Relaxed point defects in CaMn2P2 (P-3m1)

Each is one defect in a periodic cell, named by the atoms that it adds and removes. Nearby atoms may have rearranged, and its site needn't be the most stable one. Unless it was free, the lattice is the bulk crystal's, which may come from another functional.

One interstitial H atom (Ca8HMn16P16, net moment 1 μB), relaxed in r2SCAN with the lattice free:
41
Lattice="8.0827 -0.0026 0.0045 -4.0398 7.0267 6.8176 -16.1608 -14.0607 0.0061" pbc="T T T"
Ca -2.015 -3.46 0.021
Ca -0.032 -0.014 0.018
Ca 4.072 -0.012 0.013
H -2.015 -1.166 0.796
P -12.126 -9.36 1.804
P -8.086 -9.36 1.803
P -6.042 -5.852 1.802
P -2.006 -5.848 1.813
P 2.034 1.182 1.811
P -4.091 -2.361 1.858
P 0.032 -2.358 1.876
P 6.067 1.236 1.86
Mn -2.06 -1.137 2.406
Mn -10.122 -8.177 2.547
Mn -6.08 -8.183 2.525
Mn -8.05 -4.694 2.56
Mn -4.012 -4.685 2.559
Mn 1.997 -1.128 2.578
Mn 0.05 2.381 2.553
Mn 4.051 2.379 2.558
Mn -16.136 -9.371 4.265
Mn -12.087 -9.379 4.27
Mn -14.159 -5.871 4.266
Mn -10.121 -5.872 4.279
Mn -8.039 -2.362 4.275
Mn -4.015 -2.359 4.28
Mn -6.082 1.176 4.277
Mn -2.039 1.182 4.273
P -1.988 -1.173 4.894
P -18.169 -8.197 5.009
P -14.127 -8.198 4.961
P -12.128 -4.691 5.012
P -8.08 -4.696 5.015
P -6.044 -1.159 5.02
P -4.051 2.357 5.011
P 0 2.361 5.011
Ca -14.139 -3.51 6.817
Ca -10.091 -3.512 6.805
Ca -8.075 0.009 6.802
Ca -4.03 0.008 6.804
Ca -2.019 3.526 6.82
